Relaxed point defects in Y2Mo3O12 (Pbcn)

Each is one defect in a periodic cell, named by the atoms that it adds and removes. Nearby atoms may have rearranged, and its site needn't be the most stable one. Unless it was free, the lattice is the bulk crystal's, which may come from another functional.

Ti in place of one Y atom (Mo12O48TiY7, charge +1), relaxed in r2SCAN:
68
Lattice="0 10.0194 0 0 0 10.1281 13.9813 0 0" pbc="T T T"
O 10.738 3.11 0.198
O 10.331 8.202 0.244
Ti 1.579 2.497 0.308
Y 5.306 7.522 0.329
O 13.652 3.065 0.595
O 7.445 8.191 0.641
O 12.124 5.536 0.813
O 8.903 0.623 0.853
Mo 12.089 3.799 1.093
Mo 8.975 8.906 1.145
O 7.851 3.752 1.408
O 13.302 8.771 1.368
O 1.214 0.956 1.527
O 5.818 5.794 1.685
O 2.095 3.536 1.918
O 4.669 8.602 2.217
Mo 6.969 4.768 2.549
Mo 0.164 9.851 2.468
O 11.841 3.505 2.807
O 9.212 8.616 2.863
O 12.964 0.772 3.359
O 8.123 5.79 3.395
O 1.078 8.89 3.628
O 6.113 3.753 3.707
Mo 1.97 3.922 3.684
Mo 4.962 8.904 3.933
O 1.903 5.655 4.005
O 4.978 0.617 4.266
O 0.495 3.203 4.283
O 6.516 8.222 4.37
O 3.304 3.228 4.587
Y 12.368 2.474 4.775
Y 8.621 7.513 4.754
O 3.713 8.129 4.916
O 10.317 1.81 5.328
O 10.679 6.802 5.283
Y 5.31 2.529 5.401
Y 1.657 7.5 5.381
O 7.43 1.814 5.734
O 13.507 6.902 5.669
O 12.111 4.386 5.918
O 8.921 9.392 5.953
Mo 8.964 1.108 6.236
Mo 12.015 6.128 6.204
O 7.845 6.263 6.447
O 13.28 1.298 6.513
O 5.789 4.265 6.756
O 1.275 9.277 6.851
O 2.139 6.195 7.239
O 4.582 1.543 7.395
Mo 6.957 5.281 7.606
Mo 0.15 0.317 7.7
O 11.8 6.464 7.924
O 9.172 1.413 7.959
O 8.089 4.242 8.476
O 12.983 9.304 8.531
O 6.108 6.339 8.731
O 0.97 1.388 8.903
Mo 1.961 5.877 8.965
Mo 4.78 1.225 9.109
O 1.834 4.107 9.334
O 4.847 9.509 9.38
O 0.492 6.67 9.477
O 6.316 1.914 9.593
Y 8.579 2.518 9.837
O 3.3 6.601 9.839
Y 12.375 7.508 9.839
O 3.391 1.942 10.051

Ti in place of one Y atom (Mo12O48TiY7, charge -1, atomic moments summing to 1.8 μB), loosely relaxed in r2SCAN:
68
Lattice="0 10.0194 0 0 0 10.1281 13.9813 0 0" pbc="T T T"
O 10.688 3.109 0.186
O 10.313 8.19 0.216
Ti 1.554 2.487 0.29
Y 5.266 7.543 0.317
O 13.59 3.098 0.615
O 7.45 8.166 0.665
O 8.898 0.609 0.839
O 12.094 5.562 0.819
Mo 12.048 3.809 1.106
Mo 8.983 8.893 1.138
O 7.85 3.767 1.412
O 13.246 8.731 1.391
O 1.156 0.899 1.57
O 5.818 5.803 1.7
O 2.099 3.549 1.997
O 4.668 8.595 2.238
Mo 0.136 9.809 2.497
Mo 6.97 4.779 2.556
O 11.813 3.503 2.837
O 9.25 8.616 2.861
O 12.936 0.74 3.414
O 8.132 5.803 3.401
O 6.127 3.764 3.72
Mo 1.979 3.952 3.718
O 1.086 8.846 3.654
Mo 4.973 8.91 3.947
O 1.928 5.705 3.992
O 4.998 0.627 4.256
O 0.486 3.249 4.331
O 6.538 8.235 4.372
O 3.326 3.243 4.632
Y 8.647 7.527 4.741
Y 12.407 2.461 4.753
O 3.748 8.144 4.953
O 10.301 1.835 5.307
O 10.675 6.794 5.268
Y 5.273 2.536 5.427
Y 1.654 7.5 5.388
O 7.432 1.833 5.711
O 13.503 6.85 5.683
O 12.076 4.365 5.944
O 8.928 9.405 5.935
Mo 8.964 1.127 6.218
Mo 12 6.106 6.213
O 13.224 1.298 6.503
O 7.865 6.304 6.451
O 5.811 4.303 6.742
O 1.247 9.235 6.823
O 2.163 6.195 7.191
O 4.62 1.544 7.346
Mo 6.978 5.306 7.603
Mo 0.109 0.287 7.675
O 9.172 1.43 7.94
O 11.756 6.445 7.922
O 8.111 4.264 8.464
O 12.939 9.258 8.518
O 6.137 6.354 8.738
O 0.93 1.324 8.86
Mo 1.983 5.898 8.939
Mo 4.829 1.212 9.082
O 1.859 4.164 9.307
O 0.484 6.683 9.442
O 4.908 9.473 9.372
O 6.376 1.926 9.59
Y 8.578 2.52 9.834
O 3.332 6.62 9.846
Y 12.419 7.492 9.847
O 3.473 1.898 9.989

Ti in place of one Y atom (Mo12O48TiY7, charge -3, atomic moments summing to 3.5 μB), relaxed in r2SCAN:
68
Lattice="0 10.0194 0 0 0 10.1281 13.9813 0 0" pbc="T T T"
O 10.693 3.102 0.175
O 10.314 8.185 0.211
Ti 1.561 2.477 0.295
Y 5.264 7.531 0.318
O 13.597 3.106 0.624
O 7.427 8.191 0.677
O 8.893 0.627 0.839
O 12.09 5.569 0.823
Mo 12.045 3.81 1.11
Mo 8.979 8.901 1.138
O 7.877 3.774 1.401
O 13.228 8.709 1.399
O 1.14 0.89 1.558
O 5.813 5.808 1.704
O 2.105 3.538 2.007
O 4.656 8.585 2.237
Mo 0.128 9.798 2.502
Mo 6.979 4.777 2.552
O 11.79 3.499 2.846
O 9.256 8.607 2.866
O 12.929 0.738 3.425
O 8.147 5.802 3.405
O 6.129 3.741 3.708
Mo 1.981 3.958 3.723
O 1.086 8.825 3.656
Mo 4.975 8.916 3.946
O 1.945 5.722 3.988
O 5.011 0.641 4.253
O 0.478 3.254 4.333
O 6.552 8.243 4.358
O 3.335 3.257 4.649
Y 8.644 7.526 4.738
Y 12.41 2.459 4.753
O 3.754 8.141 4.966
O 10.317 1.829 5.297
O 10.684 6.799 5.254
Y 5.281 2.548 5.427
Y 1.669 7.501 5.395
O 7.428 1.835 5.729
O 13.514 6.843 5.697
O 12.067 4.359 5.946
O 8.93 9.4 5.928
Mo 8.971 1.128 6.217
Mo 11.998 6.105 6.215
O 13.213 1.315 6.502
O 7.885 6.329 6.456
O 5.81 4.31 6.729
O 1.254 9.247 6.804
O 2.173 6.204 7.186
O 4.617 1.548 7.332
Mo 6.985 5.313 7.601
Mo 0.101 0.283 7.674
O 9.193 1.437 7.942
O 11.736 6.455 7.924
O 8.121 4.251 8.455
O 12.922 9.252 8.524
O 6.132 6.366 8.741
O 0.918 1.321 8.86
Mo 1.977 5.896 8.942
Mo 4.827 1.199 9.074
O 1.857 4.159 9.319
O 0.464 6.676 9.443
O 4.896 9.452 9.362
O 6.386 1.915 9.577
Y 8.574 2.522 9.826
Y 12.411 7.497 9.849
O 3.329 6.622 9.861
O 3.463 1.887 9.984

Ti in place of one Y atom (Mo12O48TiY7, charge -2, atomic moments summing to 2.7 μB), loosely relaxed in r2SCAN:
68
Lattice="0 10.0194 0 0 0 10.1281 13.9813 0 0" pbc="T T T"
O 10.681 3.098 0.187
O 10.306 8.185 0.205
Ti 1.56 2.477 0.292
Y 5.251 7.544 0.312
O 13.592 3.097 0.616
O 7.448 8.159 0.672
O 8.894 0.605 0.834
O 12.087 5.561 0.82
Mo 12.045 3.804 1.109
Mo 8.983 8.889 1.137
O 7.859 3.773 1.411
O 13.23 8.711 1.402
O 1.143 0.89 1.558
O 5.818 5.804 1.704
O 2.098 3.543 2.004
O 4.67 8.592 2.241
Mo 0.131 9.801 2.501
Mo 6.975 4.782 2.557
O 11.795 3.499 2.843
O 9.258 8.617 2.862
O 12.93 0.739 3.42
O 8.137 5.811 3.401
O 6.14 3.763 3.723
Mo 1.979 3.959 3.72
O 1.091 8.833 3.655
Mo 4.977 8.915 3.949
O 1.944 5.72 3.99
O 5 0.634 4.254
O 0.48 3.255 4.334
O 6.548 8.243 4.373
O 3.34 3.258 4.637
Y 8.653 7.533 4.739
Y 12.418 2.456 4.752
O 3.759 8.146 4.962
O 10.296 1.845 5.297
O 10.673 6.795 5.264
Y 5.261 2.541 5.434
Y 1.658 7.499 5.393
O 7.431 1.837 5.706
O 13.503 6.844 5.686
O 12.068 4.362 5.947
O 8.93 9.407 5.933
Mo 8.965 1.133 6.212
Mo 11.997 6.103 6.215
O 13.204 1.301 6.501
O 7.875 6.319 6.451
O 5.82 4.317 6.733
O 1.247 9.243 6.808
O 2.17 6.201 7.182
O 4.631 1.565 7.341
Mo 6.987 5.314 7.601
Mo 0.096 0.279 7.675
O 9.175 1.439 7.935
O 11.746 6.444 7.923
O 8.12 4.268 8.46
O 12.917 9.251 8.524
O 6.146 6.359 8.74
O 0.915 1.317 8.857
Mo 1.981 5.89 8.936
Mo 4.831 1.21 9.085
O 1.86 4.156 9.313
O 0.475 6.673 9.445
O 4.909 9.461 9.377
O 6.391 1.929 9.587
Y 8.573 2.519 9.832
O 3.347 6.612 9.842
Y 12.431 7.489 9.853
O 3.459 1.889 9.989

Ti in place of one Y atom (Mo12O48TiY7, atomic moments summing to 0.9 μB), loosely relaxed in r2SCAN:
68
Lattice="0 10.0194 0 0 0 10.1281 13.9813 0 0" pbc="T T T"
O 10.701 3.114 0.193
O 10.328 8.195 0.231
Ti 1.561 2.497 0.3
Y 5.284 7.54 0.318
O 13.594 3.075 0.595
O 7.454 8.176 0.65
O 8.906 0.614 0.845
O 12.108 5.55 0.822
Mo 12.057 3.802 1.098
Mo 8.983 8.897 1.141
O 7.849 3.761 1.415
O 13.274 8.74 1.385
O 1.175 0.91 1.567
O 5.817 5.801 1.692
O 2.104 3.545 1.954
O 4.677 8.604 2.229
Mo 0.142 9.823 2.49
Mo 6.964 4.776 2.554
O 11.825 3.507 2.825
O 9.23 8.614 2.862
O 12.943 0.749 3.4
O 8.121 5.799 3.401
O 6.114 3.761 3.715
Mo 1.973 3.931 3.698
O 1.079 8.863 3.651
Mo 4.966 8.908 3.943
O 1.91 5.671 3.998
O 4.972 0.623 4.27
O 0.497 3.216 4.307
O 6.528 8.24 4.381
O 3.314 3.244 4.608
Y 8.633 7.521 4.748
Y 12.383 2.465 4.757
O 3.732 8.123 4.928
O 10.311 1.827 5.325
O 10.671 6.791 5.284
Y 5.291 2.531 5.419
Y 1.655 7.498 5.378
O 7.432 1.823 5.712
O 13.501 6.886 5.662
O 12.104 4.375 5.926
O 8.929 9.4 5.943
Mo 8.963 1.119 6.227
Mo 12.012 6.116 6.206
O 7.859 6.28 6.449
O 13.25 1.287 6.506
O 5.8 4.285 6.751
O 1.256 9.262 6.836
O 2.148 6.206 7.208
O 4.607 1.535 7.363
Mo 6.969 5.294 7.606
Mo 0.129 0.301 7.688
O 11.796 6.453 7.922
O 9.162 1.422 7.95
O 8.099 4.255 8.474
O 12.959 9.289 8.523
O 6.125 6.352 8.732
O 0.956 1.361 8.87
Mo 1.977 5.898 8.946
Mo 4.814 1.216 9.092
O 1.855 4.159 9.305
O 4.885 9.484 9.366
O 0.496 6.69 9.47
O 6.352 1.918 9.597
Y 8.569 2.517 9.84
O 3.321 6.619 9.841
Y 12.406 7.49 9.85
O 3.459 1.911 10.011

Ti in place of one Y atom (Mo12O48TiY7, charge +1), loosely relaxed in HSE06:
68
Lattice="0 10.0194 0 0 0 10.1281 13.9813 0 0" pbc="T T T"
O 10.711 3.097 0.243
Ti 1.553 2.496 0.294
Y 5.329 7.521 0.315
O 10.363 8.182 0.287
O 13.614 3.046 0.501
O 7.488 8.166 0.55
O 8.904 0.581 0.813
O 12.13 5.499 0.776
Mo 12.091 3.78 1.064
Mo 8.977 8.882 1.116
O 7.873 3.749 1.438
O 13.276 8.767 1.408
O 1.166 0.946 1.49
O 5.859 5.783 1.652
O 1.999 3.506 1.945
O 4.769 8.586 2.245
Mo 6.97 4.76 2.543
Mo 0.162 9.845 2.466
O 11.945 3.49 2.775
O 9.116 8.593 2.83
O 13.006 0.762 3.388
O 8.078 5.781 3.423
O 1.095 8.891 3.591
O 6.095 3.748 3.667
Mo 1.969 3.892 3.702
O 1.907 5.606 4.039
Mo 4.965 8.886 3.961
O 4.983 0.581 4.308
O 0.548 3.175 4.377
O 3.337 3.217 4.532
O 6.477 8.199 4.471
Y 12.395 2.483 4.786
Y 8.602 7.515 4.768
O 3.68 8.11 4.871
O 10.649 6.815 5.334
O 10.348 1.83 5.371
Y 5.335 2.528 5.384
Y 1.629 7.496 5.369
O 7.476 1.846 5.638
O 13.468 6.924 5.57
O 12.12 4.43 5.876
O 8.923 9.437 5.911
Mo 8.965 1.136 6.208
Mo 12.023 6.153 6.177
O 13.246 1.299 6.549
O 7.865 6.27 6.482
O 5.831 4.276 6.722
O 1.22 9.291 6.821
O 2.043 6.212 7.279
O 4.679 1.562 7.432
Mo 6.956 5.291 7.603
Mo 0.141 0.329 7.702
O 9.069 1.434 7.926
O 11.902 6.487 7.891
O 8.039 4.252 8.507
O 13.02 9.318 8.566
O 6.086 6.34 8.697
O 0.986 1.395 8.87
Mo 1.958 5.894 8.996
Mo 4.774 1.247 9.141
O 1.832 4.142 9.38
O 4.841 9.549 9.422
O 0.541 6.693 9.58
O 6.272 1.928 9.69
O 3.33 6.606 9.794
Y 12.4 7.503 9.849
Y 8.559 2.516 9.852
O 3.354 1.953 10.025

Ti in place of one Y atom (Mo12O48TiY7, atomic moments summing to 0.9 μB), relaxed in HSE06:
68
Lattice="0 10.0194 0 0 0 10.1281 13.9813 0 0" pbc="T T T"
Ti 1.538 2.491 0.284
O 10.664 3.109 0.253
Y 5.314 7.537 0.306
O 10.352 8.174 0.271
O 13.527 3.069 0.533
O 7.498 8.149 0.569
O 8.911 0.577 0.811
O 12.09 5.527 0.804
Mo 12.042 3.798 1.095
Mo 8.984 8.877 1.119
O 7.872 3.76 1.439
O 13.223 8.72 1.439
O 1.118 0.862 1.556
O 5.858 5.788 1.659
O 2.003 3.53 1.992
O 4.784 8.59 2.252
Mo 6.972 4.771 2.547
Mo 0.116 9.802 2.503
O 11.893 3.501 2.814
O 9.15 8.592 2.836
O 12.959 0.734 3.432
O 8.086 5.792 3.426
O 1.078 8.854 3.625
O 6.104 3.757 3.672
Mo 1.969 3.908 3.725
O 1.913 5.63 4.035
Mo 4.978 8.893 3.966
O 4.985 0.592 4.298
O 0.541 3.194 4.407
O 6.499 8.223 4.476
O 3.349 3.231 4.554
Y 12.408 2.473 4.773
Y 8.616 7.525 4.762
O 3.704 8.113 4.88
O 10.643 6.806 5.334
O 10.336 1.854 5.368
Y 5.319 2.532 5.395
Y 1.632 7.497 5.364
O 7.477 1.857 5.622
O 13.463 6.905 5.579
O 12.105 4.416 5.894
O 8.934 9.444 5.904
Mo 8.962 1.146 6.2
Mo 12.016 6.139 6.185
O 13.205 1.282 6.539
O 7.878 6.288 6.483
O 5.843 4.296 6.714
O 1.199 9.27 6.797
O 2.073 6.249 7.248
O 4.722 1.541 7.373
Mo 6.97 5.299 7.602
Mo 0.112 0.301 7.683
O 9.071 1.445 7.918
O 11.885 6.473 7.896
O 8.059 4.264 8.5
O 12.984 9.296 8.557
O 6.108 6.346 8.7
O 0.968 1.349 8.823
Mo 1.978 5.94 8.975
Mo 4.837 1.214 9.095
O 1.871 4.224 9.326
O 4.906 9.501 9.378
O 0.537 6.722 9.564
O 6.332 1.918 9.664
O 3.354 6.652 9.797
O 3.459 1.894 9.947
Y 8.55 2.513 9.85
Y 12.422 7.489 9.863

Ti in place of one Y atom (Mo12O48TiY7, charge -1, atomic moments summing to 1.8 μB), relaxed in HSE06:
68
Lattice="0 10.0194 0 0 0 10.1281 13.9813 0 0" pbc="T T T"
O 10.646 3.107 0.238
Ti 1.534 2.485 0.274
Y 5.299 7.542 0.303
O 10.333 8.169 0.253
O 13.496 3.105 0.567
O 7.496 8.143 0.599
O 8.91 0.576 0.81
O 12.063 5.549 0.815
Mo 12.012 3.812 1.111
Mo 8.99 8.875 1.121
O 7.878 3.772 1.431
O 13.186 8.7 1.445
O 1.088 0.832 1.574
O 5.861 5.793 1.671
O 2.033 3.558 2.081
O 4.769 8.585 2.254
Mo 6.984 4.777 2.546
Mo 0.092 9.781 2.513
O 11.855 3.509 2.837
O 9.182 8.597 2.841
O 12.937 0.733 3.441
O 8.102 5.802 3.422
O 1.064 8.836 3.637
O 6.125 3.764 3.676
Mo 1.982 3.937 3.777
O 1.938 5.674 4.047
Mo 4.983 8.901 3.963
O 5.005 0.602 4.276
O 0.527 3.235 4.451
O 6.51 8.226 4.462
O 3.366 3.242 4.62
Y 12.428 2.475 4.762
Y 8.63 7.536 4.754
O 3.72 8.137 4.898
O 10.325 1.869 5.346
O 10.644 6.81 5.32
Y 5.308 2.536 5.401
Y 1.63 7.498 5.373
O 7.483 1.865 5.626
O 13.464 6.869 5.609
O 12.064 4.404 5.915
O 8.941 9.449 5.895
Mo 8.972 1.156 6.192
Mo 11.999 6.125 6.195
O 13.157 1.269 6.512
O 7.885 6.31 6.482
O 5.857 4.313 6.711
O 1.173 9.232 6.769
O 2.101 6.253 7.228
O 4.75 1.531 7.336
Mo 0.064 0.263 7.649
Mo 6.986 5.311 7.6
O 9.098 1.452 7.911
O 11.836 6.452 7.903
O 8.082 4.273 8.484
O 12.934 9.249 8.534
O 6.124 6.345 8.708
O 0.921 1.28 8.769
Mo 1.988 5.951 8.963
Mo 4.88 1.196 9.068
O 1.881 4.247 9.306
O 4.955 9.471 9.36
O 0.524 6.718 9.541
O 6.38 1.918 9.641
Y 8.566 2.514 9.842
O 3.362 6.66 9.819
O 3.522 1.867 9.908
Y 12.432 7.48 9.863

Ti in place of one Y atom (Mo12O48TiY7, charge -2, atomic moments summing to 2.7 μB), loosely relaxed in HSE06:
68
Lattice="0 10.0194 0 0 0 10.1281 13.9813 0 0" pbc="T T T"
O 10.669 3.08 0.219
O 10.335 8.148 0.244
Ti 1.578 2.453 0.261
Y 5.276 7.591 0.296
O 13.521 3.068 0.544
O 7.506 8.147 0.637
O 8.946 0.568 0.807
O 12.074 5.523 0.794
Mo 12.027 3.782 1.086
Mo 9.007 8.872 1.13
O 7.893 3.782 1.427
O 13.181 8.679 1.443
O 1.083 0.807 1.565
O 5.867 5.792 1.683
O 2.008 3.549 2.076
O 4.75 8.561 2.304
Mo 0.094 9.764 2.514
Mo 6.991 4.781 2.55
O 11.86 3.499 2.821
O 9.228 8.611 2.853
O 12.934 0.729 3.436
O 8.112 5.813 3.432
O 6.143 3.76 3.678
O 1.064 8.822 3.653
Mo 1.972 3.942 3.772
O 1.932 5.684 4.039
Mo 4.984 8.911 3.996
O 4.995 0.617 4.27
O 0.521 3.25 4.465
O 6.53 8.263 4.484
O 3.362 3.27 4.606
Y 12.422 2.467 4.737
Y 8.634 7.543 4.746
O 3.73 8.154 4.958
O 10.321 1.88 5.299
O 10.658 6.812 5.308
Y 1.648 7.49 5.388
Y 5.294 2.538 5.463
O 13.471 6.854 5.629
O 7.487 1.858 5.655
O 12.056 4.393 5.908
O 8.976 9.451 5.893
Mo 8.992 1.159 6.186
Mo 11.998 6.115 6.197
O 13.104 1.245 6.494
O 7.923 6.372 6.507
O 5.893 4.381 6.678
O 1.152 9.239 6.769
O 2.119 6.25 7.218
O 4.699 1.656 7.312
Mo 0.02 0.25 7.64
Mo 7.015 5.347 7.602
O 9.186 1.46 7.893
O 11.814 6.436 7.902
O 8.119 4.293 8.461
O 12.879 9.235 8.515
O 6.148 6.359 8.724
O 0.842 1.285 8.76
Mo 1.987 5.938 8.963
Mo 4.841 1.218 9.08
O 1.853 4.236 9.301
O 6.47 1.872 9.545
O 0.513 6.72 9.523
O 4.925 9.455 9.469
Y 8.505 2.497 9.818
O 3.36 6.623 9.837
O 3.372 1.847 9.925
Y 12.436 7.462 9.866

Ti in place of one Y atom (Mo12O48TiY7, charge -3, atomic moments summing to 3.6 μB), relaxed in HSE06:
68
Lattice="0 10.0194 0 0 0 10.1281 13.9813 0 0" pbc="T T T"
O 10.665 3.081 0.225
Y 5.268 7.453 0.23
O 10.33 8.173 0.245
Ti 1.551 2.52 0.288
O 13.507 3.113 0.618
O 7.488 8.163 0.63
O 8.918 0.585 0.824
O 12.024 5.544 0.813
Mo 12.001 3.812 1.119
Mo 8.991 8.88 1.131
O 7.875 3.733 1.421
O 13.187 8.708 1.448
O 1.085 0.849 1.552
O 5.863 5.753 1.68
O 2.086 3.525 2.152
O 4.774 8.612 2.226
Mo 6.985 4.736 2.544
Mo 0.085 9.802 2.508
O 9.205 8.583 2.846
O 11.798 3.526 2.852
O 12.934 0.768 3.436
O 8.11 5.756 3.418
O 1.041 8.853 3.64
O 6.127 3.717 3.672
Mo 1.985 3.951 3.831
Mo 4.992 8.948 3.922
O 1.949 5.695 4.055
O 4.998 0.649 4.226
O 6.526 8.283 4.423
O 0.503 3.266 4.475
O 3.342 3.267 4.722
Y 12.405 2.503 4.757
Y 8.603 7.487 4.79
O 3.726 8.189 4.864
O 10.703 6.843 5.217
O 10.319 1.876 5.322
Y 1.674 7.515 5.435
Y 5.321 2.578 5.478
O 13.488 6.872 5.638
O 7.473 1.784 5.676
O 12.048 4.419 5.909
O 9.005 9.424 5.874
Mo 8.997 1.119 6.196
Mo 11.994 6.151 6.171
O 13.13 1.338 6.528
O 7.992 6.367 6.496
O 1.158 9.325 6.748
O 5.842 4.214 6.756
O 2.162 6.388 7.205
O 4.68 1.45 7.331
Mo 7.031 5.296 7.603
Mo 0.042 0.318 7.658
O 9.181 1.363 7.914
O 11.748 6.502 7.861
O 8.181 4.155 8.413
O 12.908 9.291 8.521
O 6.112 6.42 8.656
O 0.886 1.326 8.798
Mo 1.977 5.921 8.955
Mo 4.86 1.156 9.063
O 1.854 4.179 9.413
O 0.399 6.672 9.441
O 4.921 9.446 9.356
O 6.386 1.863 9.594
Y 8.561 2.524 9.776
Y 12.455 7.47 9.832
O 3.523 1.841 9.939
O 3.369 6.618 9.898
